Relaxed surfaces of AgAuSe (C2/m)

Miller indices refer to the conventional cell with roughly a = 14.1 Å, b = 12.7 Å, c = 11.9 Å, beta = 90.6°. A slab's termination, or an adsorbate's site, needn't be the most stable one. Unless it was free, the lattice is the bulk crystal's, which may come from another functional.

A (11-1) slab (16 Ag, 16 Au and 16 Se atoms), relaxed in r2SCAN with the first 16 atoms held:
48
Lattice="9.4871 0 0 0.8617 15.1269 0 0 0 21.8362" pbc="T T F"
Au 9.322 2.599 9.45
Au 4.975 10.181 9.503
Au 6.722 4.437 10.533
Au 2.42 12.022 10.526
Ag 4.464 2.591 10.735
Ag 9.702 10.151 10.741
Ag 2.25 7.855 10.809
Au 2.123 0.836 10.916
Au 7.279 8.448 10.92
Ag 7.152 1.429 11.027
Ag 4.938 6.693 11.101
Ag 10.049 14.26 11.096
Au 2.68 4.847 11.303
Au 7.845 12.389 11.31
Au 5.289 14.23 12.333
Au 9.568 6.685 12.386
Se 6.11 4.206 8.132
Au 3.717 12.308 8.091
Se 1.226 11.92 8.291
Ag 5.896 1.5 8.469
Ag 3.709 4.47 8.601
Ag 2.16 9.577 8.56
Ag 2.082 14.482 8.568
Se 3.218 1.088 8.663
Ag 6.806 6.659 8.672
Se 8.398 8.785 8.724
Se 8.265 0.458 8.865
Se 4.064 7.914 8.914
Au 5.45 14.171 9.031
Au 9.685 6.755 9.083
Se 1.289 4.583 9.233
Se 6.65 12.04 9.172
Se 8.113 4.701 12.603
Se 3.614 12.371 12.664
Au 9.205 2.529 12.753
Au 4.814 10.24 12.805
Se 5.338 1.37 12.922
Se 1.137 8.826 12.972
Se 1.005 0.499 13.113
Ag 2.597 2.625 13.164
Ag 5.693 4.814 13.235
Se 6.185 8.196 13.173
Ag 8.182 9.929 13.268
Ag 8.105 14.833 13.277
Ag 3.506 7.784 13.368
Se 9.038 12.49 13.546
Se 3.292 5.078 13.704
Au 6.547 12.103 13.745

A (11-1) slab (16 Ag, 16 Au and 16 Se atoms), relaxed in r2SCAN with the first 28 atoms held:
48
Lattice="9.4871 0 0 0.8617 15.1269 0 0 0 21.8362" pbc="T T F"
Au 3.717 12.308 6.841
Se 6.11 4.206 6.882
Se 1.226 11.92 7.041
Ag 5.896 1.5 7.219
Ag 2.16 9.577 7.31
Ag 2.082 14.482 7.318
Se 3.218 1.088 7.413
Ag 3.709 4.47 7.351
Ag 6.806 6.659 7.422
Se 8.398 8.785 7.474
Se 8.265 0.458 7.615
Se 4.064 7.914 7.664
Au 9.685 6.755 7.833
Au 5.45 14.171 7.781
Se 6.65 12.04 7.922
Se 1.289 4.583 7.983
Au 9.322 2.599 8.2
Au 4.975 10.181 8.253
Au 6.722 4.437 9.283
Au 2.42 12.022 9.276
Ag 4.464 2.591 9.485
Ag 9.702 10.151 9.491
Ag 2.25 7.855 9.559
Au 2.123 0.836 9.666
Au 7.279 8.448 9.67
Ag 7.152 1.429 9.777
Ag 10.049 14.26 9.846
Ag 4.938 6.693 9.851
Au 7.975 12.378 9.937
Au 2.303 4.972 10.21
Au 9.298 6.645 11.269
Au 4.841 14.284 11.334
Au 9.104 2.57 11.533
Se 7.861 4.664 11.48
Se 3.403 12.282 11.516
Au 4.835 10.302 11.6
Se 5.229 1.306 11.684
Se 1.024 8.733 11.696
Se 0.971 0.581 11.858
Ag 2.545 2.705 11.93
Ag 5.352 4.668 11.876
Se 6.179 8.251 11.93
Ag 8.101 10.069 11.97
Ag 8.027 14.835 12.015
Ag 3.496 7.859 12.097
Se 9.108 12.537 12.189
Au 6.541 12.359 12.327
Se 3.036 5.197 12.563

A (11-1) slab with S added as an adsorbate (16 Ag, 16 Au, 1 S and 16 Se atoms), relaxed in r2SCAN with the first 28 atoms held:
49
Lattice="9.4871 0 0 0.8617 15.1269 0 0 0 21.8362" pbc="T T F"
Au 3.717 12.308 6.841
Se 6.11 4.206 6.882
Se 1.226 11.92 7.041
Ag 5.896 1.5 7.219
Ag 2.16 9.577 7.31
Ag 2.082 14.482 7.318
Se 3.218 1.088 7.413
Ag 3.709 4.47 7.351
Ag 6.806 6.659 7.422
Se 8.398 8.785 7.474
Se 8.265 0.458 7.615
Se 4.064 7.914 7.664
Au 9.685 6.755 7.833
Au 5.45 14.171 7.781
Se 6.65 12.04 7.922
Se 1.289 4.583 7.983
Au 9.322 2.599 8.2
Au 4.975 10.181 8.253
Au 6.722 4.437 9.283
Au 2.42 12.022 9.276
Ag 4.464 2.591 9.485
Ag 9.702 10.151 9.491
Ag 2.25 7.855 9.559
Au 2.123 0.836 9.666
Au 7.279 8.448 9.67
Ag 7.152 1.429 9.777
Ag 10.049 14.26 9.846
Ag 4.938 6.693 9.851
Au 7.897 12.366 10.008
Au 2.294 4.977 10.216
Au 4.963 14.331 11.123
Au 9.334 6.692 11.255
Au 9.212 2.656 11.521
Se 7.893 4.711 11.464
Se 3.518 12.344 11.457
Se 5.308 1.309 11.628
Au 4.878 10.311 11.551
Se 1.087 8.76 11.696
Ag 5.359 4.619 11.837
Se 1.032 0.631 11.92
Ag 2.697 2.709 11.912
Se 6.221 8.274 11.948
Ag 8.06 10.16 11.93
Se 9.511 12.412 11.895
Ag 3.542 7.884 12.079
Ag 7.724 0.422 12.363
Se 3.067 5.244 12.554
Au 6.3 12.373 12.573
S 8.186 13.35 13.528

A (11-1) slab with S added as an adsorbate (16 Ag, 16 Au, 1 S and 16 Se atoms), relaxed in r2SCAN with the first 28 atoms held:
49
Lattice="9.4871 0 0 0.8617 15.1269 0 0 0 21.8362" pbc="T T F"
Au 3.717 12.308 6.841
Se 6.11 4.206 6.882
Se 1.226 11.92 7.041
Ag 5.896 1.5 7.219
Ag 2.16 9.577 7.31
Ag 2.082 14.482 7.318
Se 3.218 1.088 7.413
Ag 3.709 4.47 7.351
Ag 6.806 6.659 7.422
Se 8.398 8.785 7.474
Se 8.265 0.458 7.615
Se 4.064 7.914 7.664
Au 9.685 6.755 7.833
Au 5.45 14.171 7.781
Se 6.65 12.04 7.922
Se 1.289 4.583 7.983
Au 9.322 2.599 8.2
Au 4.975 10.181 8.253
Au 6.722 4.437 9.283
Au 2.42 12.022 9.276
Ag 4.464 2.591 9.485
Ag 9.702 10.151 9.491
Ag 2.25 7.855 9.559
Au 2.123 0.836 9.666
Au 7.279 8.448 9.67
Ag 7.152 1.429 9.777
Ag 10.049 14.26 9.846
Ag 4.938 6.693 9.851
Au 7.87 12.397 10.006
Au 2.309 4.994 10.201
Au 9.32 6.668 11.234
Au 4.748 14.356 11.377
Au 9.186 2.635 11.517
Se 7.873 4.687 11.475
Au 4.986 10.354 11.493
Se 3.439 12.23 11.47
Se 5.32 1.321 11.658
Se 1.023 8.764 11.681
Ag 5.329 4.528 11.811
Se 1.084 0.669 11.934
Se 6.234 8.269 11.939
Ag 7.93 10.29 11.942
Ag 2.656 2.789 11.982
Se 9.394 12.529 11.99
Ag 3.527 8.015 12.065
Ag 7.759 0.191 12.194
Se 3.084 5.316 12.525
Au 7.217 13.032 12.953
S 5.169 13.712 13.601

A (11-1) slab with S added as an adsorbate (16 Ag, 16 Au, 1 S and 16 Se atoms), relaxed in r2SCAN with the first 28 atoms held:
49
Lattice="9.4871 0 0 0.8617 15.1269 0 0 0 21.8362" pbc="T T F"
Au 3.717 12.308 6.841
Se 6.11 4.206 6.882
Se 1.226 11.92 7.041
Ag 5.896 1.5 7.219
Ag 2.16 9.577 7.31
Ag 2.082 14.482 7.318
Se 3.218 1.088 7.413
Ag 3.709 4.47 7.351
Ag 6.806 6.659 7.422
Se 8.398 8.785 7.474
Se 8.265 0.458 7.615
Se 4.064 7.914 7.664
Au 9.685 6.755 7.833
Au 5.45 14.171 7.781
Se 6.65 12.04 7.922
Se 1.289 4.583 7.983
Au 9.322 2.599 8.2
Au 4.975 10.181 8.253
Au 6.722 4.437 9.283
Au 2.42 12.022 9.276
Ag 4.464 2.591 9.485
Ag 9.702 10.151 9.491
Ag 2.25 7.855 9.559
Au 2.123 0.836 9.666
Au 7.279 8.448 9.67
Ag 7.152 1.429 9.777
Ag 10.049 14.26 9.846
Ag 4.938 6.693 9.851
Au 7.971 12.365 9.946
Au 2.113 4.997 10.29
Au 9.286 6.849 11.325
Au 4.875 14.281 11.302
Se 7.91 4.789 11.406
Au 9.163 2.696 11.476
Se 3.426 12.291 11.51
Se 5.29 1.288 11.642
Au 4.846 10.295 11.568
Se 1.063 8.914 11.695
Se 0.879 0.615 11.814
Se 6.136 8.192 11.916
Ag 8.051 10.036 11.971
Ag 8.031 14.774 11.976
Ag 2.673 2.477 12.094
Ag 3.515 7.911 12.114
Se 9.093 12.488 12.212
Au 6.531 12.351 12.347
Ag 5.649 4.532 12.403
Se 2.334 5.659 12.645
S 3.675 4.107 13.638

A (11-1) slab (16 Ag, 16 Au and 16 Se atoms), relaxed in HSE06+D4 with the first 28 atoms held:
48
Lattice="9.4871 0 0 0.8617 15.1269 0 0 0 21.8362" pbc="T T F"
Au 3.717 12.308 6.841
Se 6.11 4.206 6.882
Se 1.226 11.92 7.041
Ag 5.896 1.5 7.219
Ag 2.16 9.577 7.31
Ag 2.082 14.482 7.318
Se 3.218 1.088 7.413
Ag 3.709 4.47 7.351
Ag 6.806 6.659 7.422
Se 8.398 8.785 7.474
Se 8.265 0.458 7.615
Se 4.064 7.914 7.664
Au 9.685 6.755 7.833
Au 5.45 14.171 7.781
Se 6.65 12.04 7.922
Se 1.289 4.583 7.983
Au 9.322 2.599 8.2
Au 4.975 10.181 8.253
Au 6.722 4.437 9.283
Au 2.42 12.022 9.276
Ag 4.464 2.591 9.485
Ag 9.702 10.151 9.491
Ag 2.25 7.855 9.559
Au 2.123 0.836 9.666
Au 7.279 8.448 9.67
Ag 7.152 1.429 9.777
Ag 10.049 14.26 9.846
Ag 4.938 6.693 9.851
Au 7.953 12.389 9.92
Au 2.342 4.926 10.175
Au 9.331 6.68 11.243
Au 4.871 14.298 11.235
Se 7.929 4.681 11.417
Au 9.151 2.589 11.497
Au 4.845 10.279 11.497
Se 3.464 12.289 11.479
Se 5.247 1.298 11.627
Se 1.037 8.773 11.658
Se 0.96 0.574 11.832
Se 6.148 8.228 11.887
Ag 2.61 2.654 11.971
Ag 5.482 4.685 11.96
Ag 8.091 10.035 11.988
Ag 3.464 7.858 12.131
Se 9.079 12.528 12.134
Ag 8.055 14.86 12.06
Au 6.516 12.362 12.299
Se 3.124 5.17 12.484

A (11-1) slab with S added as an adsorbate (16 Ag, 16 Au, 1 S and 16 Se atoms), relaxed in HSE06+D4 with the first 28 atoms held:
49
Lattice="9.4871 0 0 0.8617 15.1269 0 0 0 21.8362" pbc="T T F"
Au 3.717 12.308 6.841
Se 6.11 4.206 6.882
Se 1.226 11.92 7.041
Ag 5.896 1.5 7.219
Ag 2.16 9.577 7.31
Ag 2.082 14.482 7.318
Se 3.218 1.088 7.413
Ag 3.709 4.47 7.351
Ag 6.806 6.659 7.422
Se 8.398 8.785 7.474
Se 8.265 0.458 7.615
Se 4.064 7.914 7.664
Au 9.685 6.755 7.833
Au 5.45 14.171 7.781
Se 6.65 12.04 7.922
Se 1.289 4.583 7.983
Au 9.322 2.599 8.2
Au 4.975 10.181 8.253
Au 6.722 4.437 9.283
Au 2.42 12.022 9.276
Ag 4.464 2.591 9.485
Ag 9.702 10.151 9.491
Ag 2.25 7.855 9.559
Au 2.123 0.836 9.666
Au 7.279 8.448 9.67
Ag 7.152 1.429 9.777
Ag 10.049 14.26 9.846
Ag 4.938 6.693 9.851
Au 7.873 12.359 9.994
Au 2.35 4.923 10.174
Au 4.983 14.353 11.024
Au 9.378 6.716 11.234
Se 7.987 4.71 11.386
Au 4.887 10.277 11.449
Se 3.581 12.344 11.421
Au 9.266 2.645 11.469
Se 5.315 1.314 11.588
Se 1.1 8.795 11.665
Se 9.49 12.373 11.846
Se 1.018 0.595 11.89
Se 6.192 8.24 11.906
Ag 8.044 10.118 11.941
Ag 2.738 2.652 11.962
Ag 5.536 4.696 11.95
Ag 3.507 7.876 12.117
Ag 7.717 0.423 12.371
Se 3.177 5.198 12.466
Au 6.239 12.401 12.512
S 8.167 13.306 13.45
